Relaxed structures from a DFT study of NF3 adsorbed on β-Si3N4(0001) with 6.0 NH2 and 6.0 NH per nm²

They can include metastable forms and reference structures, such as a clean host or a free molecule. Learned potentials proposed many of the starting structures, and made any amorphous part.

A slab (F3H45N70Si45), relaxed in r2SCAN+rVV10 with the first 60 atoms held:
163
Lattice="13.1581 0 0 -6.5791 11.3953 0 0 0 26" pbc="T T F"
H 10.907 0.976 5
H 6.859 1.361 5
H 1.971 1.461 5
H 4.328 4.775 5
H 0.28 5.159 5
H 8.55 5.26 5
H -2.251 8.573 5
H 6.859 8.957 5
H 1.971 9.058 5
H 4.546 1.866 5.36
H -0.657 2.727 5.36
H 9.268 3.005 5.359
H -2.033 5.664 5.36
H 5.922 6.525 5.36
H 2.689 6.803 5.359
H 4.546 9.463 5.36
H -0.657 10.323 5.36
H -3.89 10.602 5.359
N 8.772 0 6.197
Si 10.487 0.212 6.197
Si 7.731 1.379 6.197
Si 1.52 2.207 6.197
N -0.203 2.392 6.197
N 4.609 2.426 6.197
N 8.752 2.779 6.197
N 2.193 3.798 6.197
Si 3.908 4.011 6.197
Si 1.152 5.177 6.197
Si 8.099 6.006 6.197
N -1.97 6.225 6.197
N 6.376 6.191 6.197
N 2.173 6.577 6.197
N -4.386 7.597 6.197
Si -2.672 7.809 6.197
Si 7.731 8.975 6.197
Si 1.52 9.804 6.197
N -0.203 9.989 6.197
N 4.609 10.023 6.197
N -4.406 10.375 6.197
N 4.386 0 7.649
N 10.985 1.02 7.649
N 1.97 1.372 7.649
N 6.782 1.406 7.649
Si 5.059 1.591 7.649
Si -1.152 2.42 7.649
Si 9.251 3.586 7.649
N -2.193 3.799 7.649
N 4.406 4.818 7.649
N 0.203 5.205 7.649
N 8.549 5.171 7.649
Si -1.52 5.389 7.649
Si 5.427 6.218 7.649
Si 2.672 7.384 7.649
N 4.386 7.597 7.649
N -2.173 8.617 7.649
N 1.97 8.969 7.649
N 6.782 9.003 7.649
Si 5.059 9.188 7.649
Si -1.152 10.017 7.649
Si -3.908 11.183 7.649
N 8.772 0 9.131
Si 10.493 0.2 9.102
Si 7.738 1.391 9.103
Si 1.506 2.208 9.103
N -0.219 2.392 9.096
N 4.617 2.412 9.096
N 8.76 2.792 9.095
N 2.193 3.798 9.131
Si 3.914 3.998 9.102
Si 1.159 5.189 9.102
Si 8.085 6.006 9.102
N -1.962 6.211 9.096
N 6.36 6.189 9.094
N 2.18 6.591 9.094
N -4.386 7.597 9.131
Si -2.665 7.797 9.102
Si 7.738 8.988 9.102
Si 1.505 9.805 9.102
N -0.22 9.989 9.096
N 4.618 10.011 9.094
N -4.399 10.39 9.096
N 4.386 0 10.65
N 10.99 1.001 10.557
N 1.951 1.377 10.558
N 6.796 1.421 10.558
Si 5.075 1.587 10.557
Si -1.164 2.408 10.557
Si 9.246 3.602 10.557
N -2.193 3.799 10.649
N 4.411 4.8 10.557
N 0.217 5.219 10.557
N 8.53 5.175 10.557
Si -1.504 5.385 10.557
Si 5.414 6.207 10.555
Si 2.668 7.402 10.555
N 4.386 7.597 10.644
N -2.168 8.598 10.558
N 1.951 8.974 10.557
N 6.796 9.017 10.557
Si 5.076 9.183 10.555
Si -1.164 10.005 10.558
Si -3.912 11.199 10.557
N -0.159 2.423 11.939
N 4.562 2.451 11.94
N 8.757 2.724 11.939
N -2.019 6.248 11.94
N 6.418 6.223 11.936
N 2.18 6.524 11.936
N -0.159 10.017 11.94
N 4.56 10.044 11.936
N -4.404 10.322 11.94
Si 10.477 0.222 12.018
Si 7.725 1.363 12.021
Si 1.536 2.21 12.021
Si 3.899 4.024 12.02
Si 1.149 5.164 12.018
Si 8.111 6.01 12.018
Si -2.682 7.822 12.022
Si 7.723 8.961 12.02
Si 1.536 9.805 12.02
N 8.772 -0.001 12.184
N 2.194 3.799 12.184
N -4.387 7.597 12.184
H 4.144 1.819 12.621
H 9.511 2.684 12.623
H -0.502 3.095 12.624
H -2.429 5.614 12.624
H 2.937 6.478 12.617
H 6.08 6.904 12.616
H 4.141 9.411 12.617
H -3.648 10.277 12.622
H -0.497 10.695 12.622
N 10.927 1.112 13.43
N 6.727 1.297 13.431
N 2.093 1.379 13.431
N 4.34 4.926 13.428
N 0.153 5.11 13.431
N 8.655 5.174 13.431
N -2.241 8.719 13.431
N 6.722 8.891 13.428
N 2.096 8.973 13.428
H 1.782 0.428 13.564
H 11.912 1.293 13.564
H 6.058 2.042 13.564
H 8.321 4.23 13.562
H 5.319 5.134 13.561
H -0.496 5.872 13.564
H 1.787 8.021 13.561
H -1.261 8.926 13.564
H 6.053 9.636 13.562
H 10.499 0.778 14.283
H 7.224 1.089 14.286
H 2.024 1.914 14.286
H 3.91 4.603 14.284
H 0.657 4.906 14.283
H 8.577 5.711 14.284
H -2.67 8.392 14.286
H 7.216 8.678 14.283
H 2.033 9.507 14.283
N -2.192 3.801 14.896
F -1.173 3.099 15.528
F 9.848 3.269 15.527
F -2.094 5.034 15.529

A slab (F3H45N70Si45), relaxed in r2SCAN+rVV10 with the first 60 atoms held:
163
Lattice="13.1581 0 0 -6.5791 11.3953 0 0 0 26" pbc="T T F"
H 10.907 0.976 5
H 6.859 1.361 5
H 1.971 1.461 5
H 4.328 4.775 5
H 0.28 5.159 5
H 8.55 5.26 5
H -2.251 8.573 5
H 6.859 8.957 5
H 1.971 9.058 5
H 4.546 1.866 5.36
H -0.657 2.727 5.36
H 9.268 3.005 5.359
H -2.033 5.664 5.36
H 5.922 6.525 5.36
H 2.689 6.803 5.359
H 4.546 9.463 5.36
H -0.657 10.323 5.36
H -3.89 10.602 5.359
N 8.772 0 6.197
Si 10.487 0.212 6.197
Si 7.731 1.379 6.197
Si 1.52 2.207 6.197
N -0.203 2.392 6.197
N 4.609 2.426 6.197
N 8.752 2.779 6.197
N 2.193 3.798 6.197
Si 3.908 4.011 6.197
Si 1.152 5.177 6.197
Si 8.099 6.006 6.197
N -1.97 6.225 6.197
N 6.376 6.191 6.197
N 2.173 6.577 6.197
N -4.386 7.597 6.197
Si -2.672 7.809 6.197
Si 7.731 8.975 6.197
Si 1.52 9.804 6.197
N -0.203 9.989 6.197
N 4.609 10.023 6.197
N -4.406 10.375 6.197
N 4.386 0 7.649
N 10.985 1.02 7.649
N 1.97 1.372 7.649
N 6.782 1.406 7.649
Si 5.059 1.591 7.649
Si -1.152 2.42 7.649
Si 9.251 3.586 7.649
N -2.193 3.799 7.649
N 4.406 4.818 7.649
N 0.203 5.205 7.649
N 8.549 5.171 7.649
Si -1.52 5.389 7.649
Si 5.427 6.218 7.649
Si 2.672 7.384 7.649
N 4.386 7.597 7.649
N -2.173 8.617 7.649
N 1.97 8.969 7.649
N 6.782 9.003 7.649
Si 5.059 9.188 7.649
Si -1.152 10.017 7.649
Si -3.908 11.183 7.649
N 8.772 0 9.131
Si 10.493 0.2 9.102
Si 7.738 1.39 9.101
Si 1.506 2.208 9.102
N -0.219 2.391 9.094
N 4.617 2.413 9.096
N 8.759 2.792 9.094
N 2.193 3.798 9.131
Si 3.914 3.999 9.103
Si 1.159 5.189 9.102
Si 8.085 6.007 9.102
N -1.962 6.212 9.094
N 6.359 6.19 9.095
N 2.181 6.591 9.095
N -4.386 7.597 9.131
Si -2.665 7.797 9.102
Si 7.738 8.987 9.102
Si 1.506 9.805 9.102
N -0.219 9.989 9.096
N 4.617 10.01 9.095
N -4.398 10.389 9.096
N 10.991 1.002 10.556
N 1.951 1.376 10.557
N 6.795 1.42 10.557
Si 5.075 1.587 10.557
Si -1.165 2.409 10.554
Si 9.247 3.603 10.554
N -2.193 3.799 10.643
N 4.411 4.8 10.558
N 0.216 5.219 10.556
N 8.53 5.175 10.556
Si -1.504 5.385 10.554
Si 5.415 6.206 10.557
Si 2.667 7.401 10.557
N 4.386 7.597 10.649
N -2.168 8.598 10.557
N 1.951 8.973 10.557
N 6.796 9.017 10.557
Si 5.076 9.184 10.557
Si -1.164 10.005 10.558
Si -3.912 11.198 10.557
N 4.386 0 10.651
N -0.161 2.425 11.935
N 4.561 2.452 11.939
N 8.759 2.725 11.935
N -2.019 6.246 11.936
N 6.421 6.218 11.939
N 2.174 6.524 11.939
N -0.158 10.019 11.94
N 4.562 10.049 11.939
N -4.403 10.322 11.941
Si 10.478 0.227 12.019
Si 7.728 1.364 12.016
Si 1.533 2.211 12.017
Si 3.896 4.025 12.021
Si 1.144 5.162 12.019
Si 8.116 6.006 12.02
Si -2.682 7.819 12.018
Si 7.724 8.959 12.021
Si 1.537 9.806 12.021
N 8.773 0 12.183
N 2.192 3.799 12.182
N -4.386 7.596 12.183
H 4.153 1.821 12.629
H 9.516 2.68 12.616
H -0.5 3.104 12.616
H -2.435 5.613 12.618
H 2.93 6.48 12.622
H 6.081 6.895 12.621
H 4.145 9.416 12.621
H -3.647 10.279 12.624
H -0.501 10.69 12.626
N 10.917 1.13 13.426
N 6.732 1.312 13.429
N 2.076 1.38 13.433
N 4.336 4.924 13.43
N 0.142 5.092 13.427
N 8.677 5.174 13.426
N -2.236 8.71 13.429
N 6.723 8.89 13.428
N 2.097 8.975 13.429
H 6.082 2.078 13.55
H 1.757 0.428 13.551
H 11.897 1.338 13.559
H 8.368 4.222 13.559
H 5.316 5.131 13.564
H -0.526 5.837 13.561
H 1.786 8.024 13.564
H -1.256 8.913 13.563
H 6.054 9.635 13.562
H 10.488 0.807 14.282
H 7.244 1.131 14.282
H 1.95 1.913 14.283
H 3.906 4.598 14.284
H 0.638 4.881 14.282
H 8.615 5.707 14.282
H -2.668 8.387 14.283
H 7.217 8.676 14.284
H 2.035 9.511 14.284
F -2.258 11.189 14.988
N 4.453 1.075 15.45
F 5.512 0.943 16.347
F 3.375 1.173 16.327

A slab (F3H45N70Si45), relaxed in r2SCAN+rVV10 with the first 60 atoms held:
163
Lattice="13.1581 0 0 -6.5791 11.3953 0 0 0 26" pbc="T T F"
H 10.907 0.976 5
H 6.859 1.361 5
H 1.971 1.461 5
H 4.328 4.775 5
H 0.28 5.159 5
H 8.55 5.26 5
H -2.251 8.573 5
H 6.859 8.957 5
H 1.971 9.058 5
H 4.546 1.866 5.36
H -0.657 2.727 5.36
H 9.268 3.005 5.359
H -2.033 5.664 5.36
H 5.922 6.525 5.36
H 2.689 6.803 5.359
H 4.546 9.463 5.36
H -0.657 10.323 5.36
H -3.89 10.602 5.359
N 8.772 0 6.197
Si 10.487 0.212 6.197
Si 7.731 1.379 6.197
Si 1.52 2.207 6.197
N -0.203 2.392 6.197
N 4.609 2.426 6.197
N 8.752 2.779 6.197
N 2.193 3.798 6.197
Si 3.908 4.011 6.197
Si 1.152 5.177 6.197
Si 8.099 6.006 6.197
N -1.97 6.225 6.197
N 6.376 6.191 6.197
N 2.173 6.577 6.197
N -4.386 7.597 6.197
Si -2.672 7.809 6.197
Si 7.731 8.975 6.197
Si 1.52 9.804 6.197
N -0.203 9.989 6.197
N 4.609 10.023 6.197
N -4.406 10.375 6.197
N 4.386 0 7.649
N 10.985 1.02 7.649
N 1.97 1.372 7.649
N 6.782 1.406 7.649
Si 5.059 1.591 7.649
Si -1.152 2.42 7.649
Si 9.251 3.586 7.649
N -2.193 3.799 7.649
N 4.406 4.818 7.649
N 0.203 5.205 7.649
N 8.549 5.171 7.649
Si -1.52 5.389 7.649
Si 5.427 6.218 7.649
Si 2.672 7.384 7.649
N 4.386 7.597 7.649
N -2.173 8.617 7.649
N 1.97 8.969 7.649
N 6.782 9.003 7.649
Si 5.059 9.188 7.649
Si -1.152 10.017 7.649
Si -3.908 11.183 7.649
N 8.772 0 9.131
Si 10.493 0.2 9.102
Si 7.738 1.39 9.102
Si 1.506 2.208 9.102
N -0.219 2.391 9.094
N 4.617 2.413 9.096
N 8.759 2.792 9.094
N 2.193 3.798 9.131
Si 3.914 3.998 9.103
Si 1.159 5.189 9.102
Si 8.084 6.007 9.102
N -1.962 6.212 9.094
N 6.36 6.19 9.095
N 2.181 6.591 9.095
N -4.386 7.597 9.131
Si -2.665 7.797 9.101
Si 7.738 8.988 9.102
Si 1.506 9.805 9.102
N -0.219 9.989 9.096
N 4.617 10.01 9.095
N -4.398 10.389 9.096
N 10.991 1.002 10.556
N 1.951 1.376 10.557
N 6.795 1.42 10.557
Si 5.075 1.587 10.558
Si -1.164 2.408 10.554
Si 9.247 3.603 10.554
N -2.193 3.798 10.643
N 4.411 4.8 10.558
N 0.216 5.219 10.556
N 8.53 5.175 10.556
Si -1.503 5.384 10.554
Si 5.415 6.206 10.557
Si 2.667 7.401 10.557
N 4.386 7.597 10.649
N -2.168 8.599 10.557
N 1.952 8.974 10.558
N 6.796 9.017 10.558
Si 5.075 9.184 10.557
Si -1.163 10.005 10.557
Si -3.912 11.199 10.558
N 4.386 0 10.651
N -0.161 2.424 11.936
N 4.561 2.45 11.941
N 8.759 2.725 11.935
N -2.019 6.246 11.935
N 6.421 6.218 11.939
N 2.174 6.524 11.939
N -0.158 10.018 11.94
N 4.563 10.049 11.939
N -4.403 10.321 11.941
Si 10.478 0.227 12.019
Si 7.728 1.365 12.017
Si 1.533 2.211 12.018
Si 3.897 4.024 12.021
Si 1.144 5.162 12.02
Si 8.115 6.006 12.019
Si -2.683 7.819 12.016
Si 7.724 8.959 12.021
Si 1.537 9.807 12.021
N 8.773 0.001 12.182
N 2.192 3.799 12.183
N -4.387 7.596 12.183
H 4.146 1.818 12.624
H 9.517 2.68 12.616
H -0.501 3.101 12.618
H -2.437 5.613 12.617
H 2.93 6.48 12.622
H 6.082 6.895 12.621
H 4.146 9.416 12.622
H -3.65 10.282 12.627
H -0.499 10.686 12.629
N 10.918 1.129 13.427
N 6.736 1.311 13.433
N 2.082 1.38 13.43
N 4.337 4.926 13.429
N 0.142 5.092 13.427
N 8.677 5.174 13.427
N -2.229 8.707 13.429
N 6.724 8.89 13.429
N 2.096 8.976 13.43
H -1.241 8.885 13.55
H 1.767 0.429 13.563
H 11.897 1.335 13.56
H 6.072 2.064 13.551
H 8.368 4.222 13.558
H 5.317 5.132 13.562
H -0.527 5.836 13.559
H 1.785 8.025 13.564
H 6.056 9.635 13.563
H 10.489 0.803 14.282
H 7.262 1.156 14.283
H 2.016 1.916 14.284
H 3.906 4.603 14.284
H 0.636 4.881 14.282
H 8.611 5.707 14.282
H -2.642 8.352 14.282
H 7.22 8.679 14.284
H 2.026 9.512 14.284
F 4.239 0.157 14.978
N -1.296 10.802 15.448
F 5.899 0.298 16.324
F -1.941 9.952 16.344
